Relaxed point defects in TaSbO4 (Pnna)

Each is one defect in a periodic cell, named by the atoms that it adds and removes. Nearby atoms may have rearranged, and its site needn't be the most stable one. Unless it was free, the lattice is the bulk crystal's, which may come from another functional.

Sb in place of one O atom (O63Sb17Ta16, charge -1), loosely relaxed in r2SCAN:
96
Lattice="11.1187 0 0 5.5593 0 -9.9398 0 11.8865 0" pbc="T T T"
O 9.167 9.593 -9.86
O 10.172 2.465 -9.821
O 15.766 2.636 -9.801
O 6.397 9.505 -9.825
O 14.739 9.631 -9.815
O 6.092 5.019 -9.574
O 7.913 7.113 -9.592
O 13.398 7.087 -9.623
O 11.57 4.823 -9.489
Sb 9.635 5.993 -8.956
Sb 15.124 6.102 -8.986
Ta 11.84 2.934 -8.738
Ta 6.254 3.307 -8.669
Ta 13.159 8.888 -8.654
Ta 7.693 8.892 -8.611
Sb 15.001 11.742 -8.632
Sb 6.567 0.603 -8.444
Sb 9.557 11.741 -8.432
O 11.699 1.102 -7.97
O 13.312 10.622 -7.751
O 13.278 3.505 -7.636
O 9.287 7.977 -7.616
O 14.758 8.038 -7.63
O 7.755 3.543 -7.533
O 8.238 10.408 -7.495
O 11.972 8.179 -7.37
O 4.939 3.508 -7.295
O 10.517 3.5 -7.285
O 6.468 8.163 -7.315
O 4.741 10.524 -7.235
O 10.735 10.679 -7.064
O 14.349 1.027 -6.987
O 9.08 1.022 -6.775
Sb 12.454 0.028 -6.472
Ta 4.844 8.915 -6.327
Ta 10.354 8.91 -6.288
Ta 14.55 2.864 -6.211
Ta 9.119 3.016 -6.157
Sb 6.841 6.04 -5.962
Sb 12.407 5.968 -5.98
Sb 7.397 0.2 -5.881
O 3.184 4.744 -5.436
O 5.056 6.968 -5.44
O 10.617 7.015 -5.413
O 8.775 4.756 -5.318
O 7.396 2.214 -5.169
O 12.926 2.37 -5.171
O 3.524 9.336 -5.029
O 9.082 9.384 -4.992
O 11.836 9.386 -4.99
O 6.275 9.453 -4.968
O 4.616 2.267 -4.822
O 10.156 2.293 -4.698
O 5.953 4.765 -4.633
O 11.484 4.8 -4.602
O 7.821 7.033 -4.499
O 13.363 6.989 -4.527
Sb 4.091 5.857 -4.049
Sb 9.665 5.959 -3.984
Ta 13.192 8.906 -3.773
Ta 6.223 3.028 -3.729
Ta 11.824 3.047 -3.732
Ta 7.596 8.956 -3.695
Sb 4.318 0.067 -3.513
Sb 9.864 0.127 -3.465
O 2.34 10.781 -3.104
O 6.086 1.123 -2.914
O 11.638 1.168 -2.89
O 7.879 10.751 -2.881
O 7.66 3.604 -2.687
O 2.143 3.676 -2.725
O 4.873 3.596 -2.477
O 3.571 8.323 -2.488
O 9.155 8.382 -2.474
O 10.429 3.643 -2.436
O 6.371 8.292 -2.397
O 11.964 8.398 -2.36
O 3.312 1.177 -2.162
O 8.854 1.164 -2.087
O 5.105 10.785 -2.036
O 10.713 10.846 -1.978
Sb 1.519 11.844 -1.616
Sb 7.044 0.046 -1.479
Ta 3.424 3.031 -1.238
Ta 9.044 3.074 -1.242
Ta 4.846 8.957 -1.245
Ta 10.427 8.984 -1.218
Sb 1.408 6.061 -1.076
Sb 6.82 5.927 -1.01
O 3.244 4.953 -0.603
O 8.706 4.907 -0.548
O 10.605 7.162 -0.395
O 7.395 2.402 -0.265
O 1.809 2.664 -0.313
O 5.085 7.115 -0.343
O 6.374 9.5 0

Sb in place of one O atom (O63Sb17Ta16, charge -3), loosely relaxed in r2SCAN:
96
Lattice="11.1187 0 0 5.5593 0 -9.9398 0 11.8865 0" pbc="T T T"
O 6.383 9.454 -9.872
O 14.719 9.561 -9.814
O 10.162 2.52 -9.739
O 15.776 2.524 -9.723
O 7.851 7.075 -9.61
O 13.379 7.081 -9.599
O 11.598 4.845 -9.477
O 6.043 4.965 -9.481
Sb 9.599 5.97 -8.979
Sb 15.112 6.055 -8.981
Ta 11.844 2.956 -8.744
Ta 6.314 3.2 -8.68
Ta 7.691 8.838 -8.672
Ta 13.141 8.921 -8.687
Sb 15.111 11.782 -8.604
Sb 9.574 11.773 -8.381
Sb 6.694 0.487 -8.193
O 11.852 1.182 -7.937
O 13.312 10.674 -7.828
O 13.358 3.551 -7.664
O 9.222 7.809 -7.649
O 14.666 8.047 -7.567
O 7.787 3.553 -7.549
O 8.623 10.14 -7.477
O 6.421 8.244 -7.362
O 11.862 8.261 -7.427
O 5.021 3.451 -7.24
O 10.621 3.628 -7.211
O 4.677 10.507 -7.195
O 14.488 1.06 -6.972
O 10.826 10.814 -6.986
O 9.291 1.204 -6.916
Sb 12.528 0.037 -6.46
Ta 10.211 9.011 -6.423
Ta 14.542 2.975 -6.259
Ta 4.793 8.887 -6.314
Ta 9.185 2.966 -6.215
Sb 6.859 5.966 -5.956
Sb 12.285 6.056 -6.016
Sb 7.112 0.163 -5.476
O 10.558 7.041 -5.462
O 3.23 4.765 -5.448
O 8.725 4.786 -5.36
O 5.043 6.977 -5.425
O 12.928 2.408 -5.199
O 7.381 2.234 -5.106
O 3.477 9.349 -5.02
O 9.07 9.315 -4.967
O 6.265 9.438 -4.959
O 11.754 9.362 -5.046
O 4.592 2.279 -4.742
O 10.146 2.389 -4.649
O 5.978 4.759 -4.61
O 11.487 4.837 -4.594
O 13.326 7 -4.573
O 7.798 7.015 -4.517
Sb 4.588 0.303 -4.142
Sb 3.976 5.971 -4.048
Sb 9.623 5.972 -4.017
Ta 13.087 8.991 -3.792
Ta 6.298 3.105 -3.661
Ta 11.843 3.07 -3.739
Ta 7.588 8.923 -3.684
Sb 9.879 0.127 -3.42
O 2.137 10.721 -3.037
O 6.052 1.177 -2.869
O 11.682 1.183 -2.912
O 7.82 10.701 -2.834
O 7.762 3.641 -2.681
O 2.198 3.661 -2.746
O 3.547 8.258 -2.595
O 9.116 8.325 -2.463
O 4.96 3.641 -2.363
O 6.348 8.175 -2.438
O 11.907 8.287 -2.396
O 10.533 3.64 -2.327
O 8.918 1.198 -2.061
O 5.168 10.701 -2.136
O 3.283 1.238 -2.034
O 10.599 10.807 -1.951
Sb 1.679 0.095 -1.617
Sb 6.792 11.758 -1.479
Ta 4.8 8.937 -1.36
Ta 3.46 3.017 -1.257
Ta 10.421 8.997 -1.252
Ta 9.104 3.01 -1.208
Sb 1.288 6.008 -1.057
Sb 6.812 5.947 -1.003
O 3.165 4.937 -0.616
O 8.755 4.879 -0.518
O 5.063 7.085 -0.389
O 10.594 7.124 -0.38
O 7.407 2.48 -0.25
O 1.801 2.636 -0.28
O 3.547 9.508 -0.057
O 6.362 9.481 -0.067

Sb in place of one O atom (O63Sb17Ta16, charge +2, atomic moments summing to 0.6 μB), loosely relaxed in r2SCAN:
96
Lattice="11.1187 0 0 5.5593 0 -9.9398 0 11.8865 0" pbc="T T T"
O 15.84 2.364 -9.888
O 10.183 2.371 -9.813
O 6.336 9.53 -9.828
O 14.734 9.662 -9.846
O 11.521 4.814 -9.573
O 5.994 4.886 -9.572
O 7.86 7.081 -9.558
O 13.437 7.092 -9.62
Sb 9.621 6.005 -8.967
Sb 15.212 5.984 -9.006
Ta 11.772 3.003 -8.785
Ta 6.225 3.142 -8.767
Ta 13.192 8.883 -8.756
Ta 7.684 8.925 -8.63
Sb 15.05 11.644 -8.642
Sb 9.821 0.038 -8.448
O 11.619 1.12 -7.928
O 13.361 10.762 -7.925
O 9.312 8.171 -7.664
O 8.046 10.612 -7.685
O 13.095 3.66 -7.568
O 7.606 3.542 -7.549
O 4.738 3.617 -7.514
O 14.767 8.272 -7.544
O 10.394 3.56 -7.374
O 12.053 8.24 -7.388
O 6.468 8.24 -7.327
O 4.959 10.698 -7.242
O 8.974 1.144 -7.05
O 14.302 1.131 -7.1
O 10.674 10.731 -7.03
Sb 12.571 0.121 -6.463
Sb 5.928 1.07 -6.449
Ta 14.452 3.077 -6.288
Ta 10.493 8.876 -6.301
Ta 4.881 8.971 -6.302
Ta 9.052 2.943 -6.238
Sb 12.45 5.99 -6.007
Sb 6.867 5.978 -5.922
Sb 7.874 11.213 -5.738
O 10.643 7.015 -5.451
O 8.733 4.754 -5.36
O 3.183 4.86 -5.434
O 5.109 7.137 -5.336
O 7.256 2.319 -5.241
O 12.93 2.374 -5.166
O 9.102 9.358 -5.088
O 6.513 9.69 -5.085
O 4.635 2.434 -4.987
O 11.89 9.446 -4.965
O 3.625 9.522 -4.953
O 10.144 2.267 -4.774
O 11.528 4.802 -4.612
O 13.397 7.085 -4.576
O 5.95 4.85 -4.528
O 7.861 7.03 -4.523
Sb 9.711 5.891 -4.031
Sb 4.062 6.039 -3.993
Ta 11.782 3.02 -3.746
Ta 6.211 3.063 -3.709
Ta 2.121 8.98 -3.745
Ta 7.68 8.829 -3.624
Sb 4.204 0.032 -3.502
Sb 9.961 0.107 -3.453
O 6.03 1.116 -2.993
O 7.893 10.72 -2.954
O 2.336 10.769 -2.902
O 11.672 1.176 -2.831
O 2.026 3.559 -2.566
O 7.617 3.554 -2.612
O 3.622 8.217 -2.586
O 4.787 3.511 -2.453
O 10.355 3.625 -2.484
O 6.348 8.245 -2.474
O 9.179 8.384 -2.496
O 12.007 8.356 -2.349
O 8.833 1.138 -2.134
O 5.127 10.734 -2.137
O 3.281 1.124 -2.04
O 10.718 10.82 -1.944
Sb 7.006 0.009 -1.612
Sb 1.541 0.069 -1.431
Ta 4.805 8.943 -1.276
Ta 3.41 3.015 -1.213
Ta 9.052 2.987 -1.234
Ta 10.525 9.014 -1.224
Sb 1.325 6.073 -1.053
Sb 6.846 5.952 -1.023
O 3.169 4.835 -0.464
O 8.757 4.825 -0.466
O 5.069 7.075 -0.425
O 10.647 7.107 -0.43
O 7.449 2.388 -0.159
O 1.847 2.311 -0.115
O 3.508 9.532 -0.064
O 6.334 9.461 -0.043

Sb in place of one O atom (O63Sb17Ta16, charge +4, atomic moments summing to 0.6 μB), loosely relaxed in r2SCAN:
96
Lattice="11.1187 0 0 5.5593 0 -9.9398 0 11.8865 0" pbc="T T T"
O 10.256 2.35 -9.905
O 15.912 2.406 -9.934
O 14.703 9.655 -9.868
O 6.312 9.577 -9.83
O 11.545 4.803 -9.572
O 6.031 4.977 -9.604
O 7.866 7.122 -9.602
O 13.425 7.096 -9.611
Sb 9.642 5.959 -8.996
Sb 15.184 6.023 -9.009
Ta 6.254 3.27 -8.867
Ta 11.777 2.955 -8.841
Ta 13.174 8.899 -8.768
Ta 7.655 8.907 -8.634
Sb 15.102 11.662 -8.54
Sb 9.734 0.036 -8.385
O 11.586 1.135 -7.902
O 13.379 10.77 -7.932
O 13.133 3.625 -7.582
O 9.257 8.223 -7.605
O 14.742 8.24 -7.568
O 7.967 10.622 -7.649
O 4.801 3.521 -7.534
O 7.585 3.537 -7.521
O 10.419 3.603 -7.446
O 12.032 8.292 -7.36
O 6.425 8.239 -7.342
O 14.331 1.115 -7.11
O 4.939 10.689 -7.116
O 8.851 1.18 -7.038
O 10.667 10.745 -7.004
Sb 12.552 0.103 -6.474
Sb 6.175 1.409 -6.445
Ta 9.139 2.989 -6.262
Ta 14.429 3.069 -6.335
Ta 4.823 8.93 -6.302
Ta 10.491 8.878 -6.298
Sb 12.452 6.009 -5.997
Sb 6.865 5.976 -5.923
Sb 7.746 11.014 -5.684
O 10.639 7.026 -5.451
O 3.236 4.817 -5.437
O 8.767 4.751 -5.365
O 5.105 7.101 -5.337
O 4.837 2.243 -5.179
O 7.385 2.348 -5.161
O 13.059 2.365 -5.101
O 9.011 9.487 -5.121
O 6.449 9.614 -5.047
O 10.248 2.259 -4.874
O 11.804 9.437 -4.867
O 3.56 9.459 -4.946
O 11.544 4.795 -4.633
O 5.957 4.806 -4.547
O 7.867 7.027 -4.517
O 13.385 7.05 -4.537
Sb 9.735 5.869 -4.024
Sb 4.079 5.994 -3.987
Ta 11.809 3.018 -3.757
Ta 2.1 8.951 -3.724
Ta 6.209 3.056 -3.646
Ta 7.675 8.764 -3.556
Sb 9.938 0.141 -3.482
Sb 4.168 11.865 -3.468
O 6.03 1.114 -2.981
O 7.861 10.708 -3.001
O 11.647 1.16 -2.87
O 2.346 10.749 -2.882
O 4.691 3.484 -2.582
O 10.315 3.616 -2.569
O 1.984 3.567 -2.528
O 7.569 3.586 -2.539
O 3.594 8.215 -2.537
O 9.205 8.368 -2.511
O 6.338 8.242 -2.42
O 12.03 8.283 -2.265
O 3.25 1.101 -2.052
O 8.838 1.15 -2.145
O 5.113 10.722 -2.105
O 10.709 10.81 -2.033
Sb 7.005 11.875 -1.619
Sb 1.521 0.073 -1.437
Ta 3.386 3.019 -1.214
Ta 9.077 2.996 -1.248
Ta 4.764 8.938 -1.232
Ta 10.5 9.072 -1.199
Sb 1.271 6.263 -1.147
Sb 6.851 5.95 -1.029
O 3.251 4.798 -0.465
O 8.778 4.834 -0.48
O 5.082 7.077 -0.409
O 10.619 7.145 -0.434
O 1.897 2.301 -0.094
O 7.513 2.356 -0.139
O 6.312 9.48 -0.021
O 3.497 9.583 -0.016

Sb in place of one O atom (O63Sb17Ta16, charge -2, atomic moments summing to 0.5 μB), loosely relaxed in r2SCAN:
96
Lattice="11.1187 0 0 5.5593 0 -9.9398 0 11.8865 0" pbc="T T T"
O 6.375 9.475 -9.85
O 14.704 9.585 -9.865
O 10.173 2.486 -9.775
O 15.773 2.534 -9.767
O 7.859 7.08 -9.606
O 13.376 7.081 -9.599
O 11.599 4.829 -9.485
O 6.076 4.958 -9.514
Sb 9.598 5.98 -8.968
Sb 15.101 6.112 -8.95
Ta 11.869 2.963 -8.72
Ta 6.285 3.203 -8.7
Ta 7.713 8.862 -8.666
Ta 13.147 8.929 -8.673
Sb 15.112 11.796 -8.614
Sb 6.739 0.478 -8.27
Sb 9.659 11.795 -8.344
O 11.793 1.147 -7.928
O 13.341 10.67 -7.819
O 9.277 7.831 -7.695
O 7.779 3.525 -7.56
O 13.34 3.52 -7.646
O 14.733 8.033 -7.639
O 8.638 10.158 -7.479
O 11.93 8.245 -7.368
O 5.005 3.423 -7.266
O 6.467 8.232 -7.338
O 10.58 3.562 -7.239
O 4.712 10.509 -7.214
O 14.449 1.056 -6.997
O 10.866 10.785 -6.983
O 9.225 1.14 -6.842
Sb 12.572 0.048 -6.449
Ta 10.225 9.004 -6.415
Ta 4.823 8.899 -6.319
Ta 14.576 2.924 -6.195
Ta 9.143 2.954 -6.214
Sb 6.851 5.989 -5.964
Sb 12.293 6.065 -6.037
Sb 6.954 0.239 -5.555
O 3.222 4.755 -5.462
O 10.548 7.03 -5.477
O 8.724 4.762 -5.351
O 5.037 6.974 -5.449
O 12.916 2.378 -5.207
O 7.354 2.238 -5.13
O 3.454 9.348 -5.074
O 9.059 9.332 -4.986
O 11.741 9.357 -4.993
O 6.248 9.432 -4.946
O 4.575 2.285 -4.714
O 10.119 2.31 -4.635
O 5.958 4.781 -4.61
O 11.476 4.822 -4.625
O 13.318 6.999 -4.575
O 7.796 7.018 -4.515
Sb 4.004 5.936 -4.065
Sb 9.616 5.97 -4.027
Ta 11.828 3.082 -3.762
Ta 13.113 8.955 -3.806
Ta 6.236 3.101 -3.677
Ta 7.6 8.949 -3.685
Sb 4.388 0.179 -3.576
Sb 9.878 0.197 -3.514
O 2.258 10.755 -3.062
O 11.654 1.174 -2.926
O 7.852 10.727 -2.869
O 6.067 1.192 -2.814
O 2.17 3.633 -2.748
O 7.708 3.625 -2.671
O 3.6 8.297 -2.61
O 9.16 8.345 -2.494
O 4.909 3.649 -2.398
O 10.488 3.631 -2.373
O 6.394 8.227 -2.392
O 11.967 8.327 -2.358
O 3.318 1.18 -2.131
O 8.855 1.171 -2.096
O 5.149 10.781 -2.092
O 10.702 10.835 -2.004
Sb 1.526 0 -1.615
Sb 7.041 0.018 -1.463
Ta 4.822 8.956 -1.337
Ta 3.443 3.039 -1.224
Ta 9.069 3.076 -1.214
Ta 10.43 9.005 -1.247
Sb 1.293 6.037 -1.061
Sb 6.8 5.957 -1.006
O 3.187 4.926 -0.613
O 8.741 4.888 -0.515
O 5.052 7.087 -0.388
O 10.598 7.136 -0.382
O 7.407 2.413 -0.256
O 1.803 2.599 -0.327
O 3.536 9.519 -0.067
O 6.326 9.476 -0.006

Sb in place of one O atom (O63Sb17Ta16, charge -4, atomic moments summing to 0.7 μB), loosely relaxed in r2SCAN:
96
Lattice="11.1187 0 0 5.5593 0 -9.9398 0 11.8865 0" pbc="T T T"
O 6.388 9.444 -9.879
O 14.717 9.543 -9.826
O 10.168 2.511 -9.747
O 15.772 2.495 -9.737
O 7.844 7.061 -9.591
O 13.386 7.075 -9.588
O 11.594 4.845 -9.474
O 5.997 4.961 -9.478
Sb 9.6 5.964 -8.969
Sb 15.162 6.021 -8.99
Ta 11.838 2.953 -8.745
Ta 6.304 3.136 -8.672
Ta 7.694 8.832 -8.672
Ta 13.156 8.917 -8.685
Sb 15.138 11.813 -8.593
Sb 9.586 11.767 -8.389
Sb 6.716 0.473 -8.193
O 11.864 1.183 -7.935
O 13.316 10.675 -7.835
O 13.342 3.566 -7.666
O 7.783 3.532 -7.55
O 9.224 7.807 -7.647
O 14.661 8.072 -7.545
O 8.639 10.134 -7.483
O 6.423 8.26 -7.359
O 11.864 8.262 -7.43
O 4.987 3.443 -7.231
O 10.608 3.619 -7.214
O 4.684 10.522 -7.187
O 14.48 1.066 -6.961
O 10.834 10.812 -6.98
O 9.301 1.194 -6.916
Sb 12.546 0.039 -6.459
Ta 10.22 9.011 -6.423
Ta 14.544 2.993 -6.271
Ta 4.793 8.898 -6.307
Ta 9.171 2.955 -6.216
Sb 6.865 5.961 -5.962
Sb 12.306 6.05 -6.013
Sb 7.102 0.164 -5.453
O 10.565 7.041 -5.46
O 3.187 4.787 -5.426
O 8.721 4.787 -5.365
O 5.045 6.985 -5.429
O 12.887 2.4 -5.21
O 7.376 2.239 -5.106
O 9.071 9.318 -4.968
O 3.484 9.366 -5.011
O 6.27 9.446 -4.952
O 11.758 9.364 -5.047
O 4.579 2.293 -4.722
O 10.131 2.373 -4.636
O 5.969 4.765 -4.622
O 11.474 4.841 -4.598
O 13.327 7.015 -4.569
O 7.795 7.013 -4.523
Sb 4.575 0.322 -4.134
Sb 3.98 5.982 -4.046
Sb 9.632 5.967 -4.021
Ta 11.85 3.065 -3.752
Ta 13.088 8.995 -3.789
Ta 6.282 3.114 -3.654
Ta 7.595 8.917 -3.683
Sb 9.884 0.141 -3.438
O 2.131 10.731 -3.038
O 6.048 1.186 -2.857
O 11.679 1.193 -2.896
O 2.203 3.67 -2.767
O 7.815 10.689 -2.826
O 7.757 3.65 -2.68
O 3.551 8.27 -2.593
O 9.121 8.316 -2.471
O 4.963 3.668 -2.367
O 6.348 8.169 -2.439
O 11.904 8.298 -2.41
O 10.522 3.654 -2.332
O 3.301 1.23 -2.08
O 8.91 1.197 -2.077
O 5.167 10.705 -2.122
O 10.597 10.808 -1.956
Sb 1.688 0.107 -1.614
Sb 6.798 11.761 -1.479
Ta 4.809 8.937 -1.354
Ta 3.445 3.008 -1.258
Ta 10.424 8.998 -1.255
Ta 9.103 3.008 -1.222
Sb 1.294 5.968 -1.043
Sb 6.82 5.954 -0.988
O 3.175 4.94 -0.603
O 8.762 4.871 -0.506
O 5.061 7.086 -0.382
O 10.597 7.121 -0.393
O 7.409 2.48 -0.253
O 1.807 2.651 -0.336
O 3.547 9.503 -0.056
O 6.365 9.476 -0.065

Sb in place of one Ta atom (O64Sb17Ta15, charge -2), loosely relaxed in r2SCAN:
96
Lattice="11.1187 0 0 5.5593 0 -9.9398 0 11.8865 0" pbc="T T T"
O 15.806 2.314 -9.886
O 10.259 2.373 -9.92
O 6.385 9.536 -9.932
O 9.184 9.537 -9.883
O 14.722 9.538 -9.861
O 5.904 4.927 -9.633
O 13.402 7.093 -9.561
O 11.534 4.822 -9.521
O 7.891 7.072 -9.548
Sb 9.691 5.91 -8.965
Sb 15.322 5.949 -8.989
Sb 6.264 2.961 -8.704
Ta 11.782 2.969 -8.699
Ta 7.66 8.912 -8.699
Ta 13.196 8.911 -8.701
Sb 9.682 0.019 -8.429
Sb 15.301 11.856 -8.413
O 11.535 1.117 -7.884
O 5.898 0.99 -7.793
O 13.403 10.733 -7.828
O 7.892 10.75 -7.837
O 4.68 3.635 -7.522
O 10.259 3.57 -7.494
O 6.377 8.3 -7.455
O 9.165 8.279 -7.482
O 14.693 8.277 -7.492
O 13.038 3.569 -7.42
O 11.924 8.292 -7.425
O 8.717 1.209 -7.11
O 14.306 1.109 -7.049
O 7.561 3.994 -7.003
O 5.088 10.693 -7.003
O 10.626 10.782 -7.032
Sb 12.476 11.884 -6.478
Sb 6.862 11.784 -6.431
Ta 9.013 2.964 -6.179
Ta 14.595 2.954 -6.238
Ta 4.88 8.788 -6.217
Ta 10.427 8.911 -6.214
Sb 7.193 5.752 -5.966
Sb 12.525 5.958 -5.922
O 3.226 4.802 -5.39
O 5.04 7.035 -5.393
O 10.685 7.089 -5.353
O 8.894 4.826 -5.159
O 4.759 2.33 -4.996
O 7.538 2.277 -4.974
O 13.07 2.372 -5.008
O 6.404 9.457 -5.011
O 11.956 9.543 -5.036
O 10.299 2.383 -4.887
O 3.635 9.48 -4.945
O 9.172 9.507 -4.927
O 6.043 4.776 -4.598
O 11.595 4.842 -4.542
O 13.443 7.061 -4.521
O 7.984 7.028 -4.385
Sb 4.211 5.895 -4.017
Sb 9.802 6.036 -3.855
Ta 6.265 2.937 -3.728
Ta 11.826 3.004 -3.732
Ta 7.668 8.873 -3.715
Ta 2.111 8.955 -3.748
Sb 4.227 11.786 -3.597
Sb 9.764 0.032 -3.438
O 2.416 10.804 -3.056
O 6.034 1.102 -2.922
O 11.602 1.167 -2.864
O 7.884 10.77 -2.929
O 4.732 3.563 -2.587
O 7.512 3.572 -2.459
O 10.311 3.612 -2.479
O 1.987 3.68 -2.505
O 3.595 8.318 -2.501
O 9.175 8.355 -2.475
O 6.396 8.291 -2.412
O 11.962 8.382 -2.438
O 3.331 1.117 -2.284
O 8.782 1.142 -2.073
O 5.117 10.74 -2.101
O 10.597 10.798 -2.048
Sb 1.619 0.194 -1.488
Sb 6.957 11.877 -1.535
Ta 3.452 2.98 -1.285
Ta 9.036 2.987 -1.228
Ta 4.869 8.913 -1.245
Ta 10.444 9.032 -1.239
Sb 1.319 6.044 -1.032
Sb 6.918 5.951 -0.979
O 1.967 1.988 -0.475
O 3.164 4.738 -0.357
O 8.752 4.832 -0.414
O 5.074 7.047 -0.418
O 10.664 7.129 -0.45
O 7.477 2.378 -0.05
O 6.371 9.545 -0.027

Sb in place of one Ta atom (O64Sb17Ta15, charge -1, atomic moments summing to 0.9 μB), loosely relaxed in r2SCAN:
96
Lattice="11.1187 0 0 5.5593 0 -9.9398 0 11.8865 0" pbc="T T T"
O 15.816 2.311 -9.895
O 10.287 2.352 -9.91
O 9.188 9.533 -9.89
O 14.731 9.512 -9.893
O 5.961 4.877 -9.582
O 11.551 4.818 -9.53
O 7.9 7.071 -9.534
O 13.433 7.075 -9.534
Sb 9.718 5.922 -8.953
Sb 15.312 5.941 -8.976
Sb 6.242 2.972 -8.696
Ta 11.796 2.969 -8.697
Ta 7.661 8.915 -8.701
Ta 13.21 8.915 -8.702
Sb 9.709 0.012 -8.444
Sb 15.308 11.882 -8.422
O 11.549 1.123 -7.871
O 7.898 10.757 -7.858
O 13.432 10.753 -7.858
O 5.958 1.061 -7.82
O 4.694 3.635 -7.507
O 10.272 3.586 -7.51
O 9.172 8.289 -7.481
O 14.714 8.311 -7.479
O 13.052 3.582 -7.42
O 6.389 8.324 -7.429
O 11.946 8.304 -7.416
O 7.511 3.817 -7.254
O 14.325 1.122 -7.052
O 8.747 1.173 -7.099
O 5.107 10.744 -7.006
O 10.65 10.776 -7.038
Sb 12.497 0.001 -6.482
Sb 6.906 11.821 -6.45
Ta 9.014 2.955 -6.223
Ta 14.581 2.963 -6.223
Ta 4.884 8.848 -6.204
Ta 10.435 8.919 -6.219
Sb 7.069 5.795 -5.998
Sb 12.517 5.954 -5.93
O 3.22 4.816 -5.384
O 5.083 7.057 -5.387
O 10.683 7.087 -5.361
O 8.825 4.827 -5.325
O 7.524 2.337 -4.992
O 4.741 2.353 -4.966
O 13.062 2.37 -5.012
O 6.412 9.514 -5.012
O 11.964 9.535 -5.015
O 10.29 2.384 -4.931
O 3.645 9.521 -4.909
O 9.185 9.523 -4.925
O 6.025 4.787 -4.591
O 11.576 4.838 -4.543
O 7.925 7.043 -4.519
O 13.46 7.073 -4.541
Sb 4.191 5.928 -4.008
Sb 9.734 5.997 -3.944
Ta 6.248 2.943 -3.726
Ta 11.807 2.998 -3.728
Ta 2.108 8.944 -3.73
Ta 7.667 8.883 -3.736
Sb 4.169 11.825 -3.515
Sb 9.741 0.003 -3.449
O 6.016 1.105 -2.917
O 11.584 1.155 -2.87
O 2.366 10.787 -2.937
O 7.9 10.756 -2.911
O 1.963 3.61 -2.47
O 4.722 3.562 -2.546
O 10.29 3.588 -2.507
O 3.608 8.301 -2.505
O 9.186 8.301 -2.521
O 7.499 3.576 -2.446
O 6.404 8.3 -2.436
O 11.97 8.323 -2.439
O 3.262 1.116 -2.137
O 8.776 1.127 -2.075
O 5.117 10.742 -2.093
O 10.637 10.771 -2.066
Sb 1.507 0.147 -1.465
Sb 6.95 11.877 -1.526
Ta 10.443 8.975 -1.259
Ta 3.457 2.984 -1.236
Ta 9.023 2.975 -1.235
Ta 4.876 8.905 -1.242
Sb 6.944 5.943 -0.976
Sb 1.353 6.01 -1.005
O 3.195 4.769 -0.363
O 8.77 4.822 -0.41
O 5.1 7.054 -0.415
O 10.674 7.084 -0.446
O 1.955 2.137 -0.204
O 7.495 2.366 -0.04
O 0.829 9.509 -0.019
O 6.388 9.534 -0.035
